Relaxed structures from a DFT study of these cases:
- Ta (Im-3m)
- pseudomorphic Ta on Pt(100)

They can include metastable forms and reference structures, such as a clean host or a free molecule. Learned potentials proposed many of the starting structures, and made any amorphous part.

Whole layers (Pt9Ta, net moment 1.2 μB), relaxed in r2SCAN+rVV10 with the first 2 atoms held:
10
Lattice="2.7759 0 0 0 2.7759 0 0 0 37.7" pbc="T T F"
Pt 0 0 2
Pt 1.388 1.388 3.963
Pt 0 0 5.914
Pt 1.388 1.388 7.877
Pt 2.775 2.775 9.842
Pt 1.388 1.388 11.801
Pt 2.776 2.776 13.762
Pt 1.388 1.388 15.733
Pt 0 0 17.811
Ta 1.388 1.388 19.757

Whole layers (Pt9Ta), relaxed in PBEsol with the first 2 atoms held:
10
Lattice="2.7707 0 0 0 2.7707 0 0 0 37.6299" pbc="T T F"
Pt 0 0 1.996
Pt 1.385 1.385 3.955
Pt 0 0 5.903
Pt 1.385 1.385 7.862
Pt 0 0 9.823
Pt 1.385 1.385 11.779
Pt 0 0 13.735
Pt 1.385 1.385 15.699
Pt 0 0 17.762
Ta 1.385 1.385 19.698

Whole layers (Pt9Ta), relaxed in rev-vdW-DF2 with the first 2 atoms held:
10
Lattice="2.7964 0 0 0 2.7964 0 0 0 37.9786" pbc="T T F"
Pt 0 0 2.015
Pt 1.398 1.398 3.992
Pt 0 0 5.957
Pt 1.398 1.398 7.933
Pt 0 0 9.912
Pt 1.398 1.398 11.886
Pt 0 0 13.86
Pt 1.398 1.398 15.844
Pt 0 0 17.933
Ta 1.398 1.398 19.876

Whole layers (Pt9Ta), relaxed in RPBE with the first 2 atoms held:
10
Lattice="2.8235 0 0 0 2.8235 0 0 0 38.3462" pbc="T T F"
Pt 0 0 2.034
Pt 1.412 1.412 4.031
Pt 0 0 6.013
Pt 1.412 1.412 8.009
Pt 0 0 10.008
Pt 1.412 1.412 12
Pt 0 0 13.993
Pt 1.412 1.412 15.996
Pt 0 0 18.116
Ta 1.412 1.412 20.066

Whole layers (Pt9Ta2, net moment 1 μB), relaxed in r2SCAN+rVV10 with the first 2 atoms held:
11
Lattice="2.7759 0 0 0 2.7759 0 0 0 37.7" pbc="T T F"
Pt 0 0 2
Pt 1.388 1.388 3.963
Pt 0 0 5.914
Pt 1.388 1.388 7.879
Pt 0.001 0.001 9.846
Pt 1.389 1.389 11.806
Pt 0.001 0.001 13.764
Pt 1.389 1.389 15.736
Pt 0.001 0.001 17.809
Ta 1.388 1.388 19.805
Ta 0 0 22.026

Whole layers (Pt9Ta2), relaxed in PBEsol with the first 2 atoms held:
11
Lattice="2.7707 0 0 0 2.7707 0 0 0 37.6299" pbc="T T F"
Pt 0 0 1.996
Pt 1.385 1.385 3.955
Pt 0 0 5.903
Pt 1.385 1.385 7.862
Pt 2.77 2.77 9.824
Pt 1.385 1.385 11.781
Pt 2.77 2.77 13.738
Pt 1.385 1.385 15.704
Pt 2.77 2.77 17.768
Ta 1.385 1.385 19.756
Ta 2.77 2.77 21.965

Whole layers (Pt9Ta2), relaxed in rev-vdW-DF2 with the first 2 atoms held:
11
Lattice="2.7964 0 0 0 2.7964 0 0 0 37.9786" pbc="T T F"
Pt 0 0 2.015
Pt 1.398 1.398 3.992
Pt 0 0 5.957
Pt 1.398 1.398 7.934
Pt 0 0 9.914
Pt 1.398 1.398 11.889
Pt 0 0 13.863
Pt 1.398 1.398 15.849
Pt 0 0 17.938
Ta 1.398 1.398 19.93
Ta 0 0 22.144

Whole layers (Pt9Ta2), relaxed in RPBE with the first 2 atoms held:
11
Lattice="2.8235 0 0 0 2.8235 0 0 0 38.3462" pbc="T T F"
Pt 0 0 2.034
Pt 1.412 1.412 4.031
Pt 0 0 6.014
Pt 1.412 1.412 8.01
Pt 0 0 10.01
Pt 1.412 1.412 12.004
Pt 0 0 13.998
Pt 1.412 1.412 16.003
Pt 0 0 18.12
Ta 1.412 1.412 20.128
Ta 0 0 22.355

Whole layers (Pt9Ta3, net moment 1 μB), relaxed in r2SCAN+rVV10 with the first 2 atoms held:
12
Lattice="2.7759 0 0 0 2.7759 0 0 0 37.7" pbc="T T F"
Pt 0 0 2
Pt 1.388 1.388 3.963
Pt 0 0 5.914
Pt 1.388 1.388 7.879
Pt 2.775 2.775 9.845
Pt 1.387 1.387 11.805
Pt 2.775 2.775 13.766
Pt 1.387 1.387 15.738
Pt 2.775 2.775 17.81
Ta 1.387 1.387 19.799
Ta 2.775 2.775 22.142
Ta 1.387 1.387 24.433

Whole layers (Pt9Ta3), relaxed in PBEsol with the first 2 atoms held:
12
Lattice="2.7707 0 0 0 2.7707 0 0 0 37.6299" pbc="T T F"
Pt 0 0 1.996
Pt 1.385 1.385 3.955
Pt 0 0 5.902
Pt 1.386 1.386 7.86
Pt 0.001 0.001 9.821
Pt 1.386 1.386 11.778
Pt 0.001 0.001 13.736
Pt 1.387 1.387 15.7
Pt 0.001 0.001 17.76
Ta 1.387 1.387 19.745
Ta 0.001 0.001 22.076
Ta 1.387 1.387 24.348

Whole layers (Pt9Ta3), relaxed in rev-vdW-DF2 with the first 2 atoms held:
12
Lattice="2.7964 0 0 0 2.7964 0 0 0 37.9786" pbc="T T F"
Pt 0 0 2.015
Pt 1.398 1.398 3.992
Pt 0 0 5.957
Pt 1.398 1.398 7.933
Pt 0 0 9.912
Pt 1.398 1.398 11.886
Pt 0 0 13.863
Pt 1.398 1.398 15.846
Pt 0 0 17.933
Ta 1.398 1.398 19.921
Ta 0 0 22.255
Ta 1.398 1.398 24.535

Whole layers (Pt9Ta3), relaxed in RPBE with the first 2 atoms held:
12
Lattice="2.8235 0 0 0 2.8235 0 0 0 38.3462" pbc="T T F"
Pt 0 0 2.034
Pt 1.412 1.412 4.031
Pt 0 0 6.013
Pt 1.412 1.412 8.008
Pt 0 0 10.007
Pt 1.412 1.412 12
Pt 2.823 2.823 13.995
Pt 1.411 1.411 15.998
Pt 2.823 2.823 18.112
Ta 1.411 1.411 20.111
Ta 2.823 2.823 22.469
Ta 1.411 1.411 24.765

Whole layers (Pt9Ta), relaxed in r2SCAN+rVV10 with the first 2 atoms held:
10
Lattice="2.7759 0 0 0 2.7759 0 0 0 37.7" pbc="T T F"
Pt 0 0 2
Pt 1.388 1.388 3.963
Pt 0 0 5.912
Pt 1.388 1.388 7.87
Pt 0 0 9.831
Pt 1.388 1.388 11.794
Pt 0.001 0.001 13.767
Pt 1.389 1.389 15.856
Ta 0.001 0.001 17.799
Pt 1.389 1.389 19.688

Whole layers (Pt9Ta), relaxed in PBEsol with the first 2 atoms held:
10
Lattice="2.7707 0 0 0 2.7707 0 0 0 37.6299" pbc="T T F"
Pt 0 0 1.996
Pt 1.385 1.385 3.955
Pt 0 0 5.902
Pt 1.385 1.385 7.858
Pt 0 0 9.815
Pt 1.385 1.385 11.774
Pt 0 0 13.74
Pt 1.385 1.385 15.819
Ta 0 0 17.762
Pt 1.385 1.385 19.643

Whole layers (Pt9Ta), relaxed in rev-vdW-DF2 with the first 2 atoms held:
10
Lattice="2.7964 0 0 0 2.7964 0 0 0 37.9786" pbc="T T F"
Pt 0 0 2.015
Pt 1.398 1.398 3.992
Pt 0 0 5.956
Pt 1.398 1.398 7.93
Pt 0 0 9.905
Pt 1.398 1.398 11.882
Pt 0 0 13.868
Pt 1.398 1.398 15.972
Ta 0 0 17.916
Pt 1.398 1.398 19.809

Whole layers (Pt9Ta), relaxed in RPBE with the first 2 atoms held:
10
Lattice="2.8235 0 0 0 2.8235 0 0 0 38.3462" pbc="T T F"
Pt 0 0 2.034
Pt 1.412 1.412 4.031
Pt 0 0 6.014
Pt 1.411 1.411 8.008
Pt 2.823 2.823 10.004
Pt 1.411 1.411 12.001
Pt 2.822 2.822 14.006
Pt 1.411 1.411 16.139
Ta 2.822 2.822 18.092
Pt 1.411 1.411 19.998
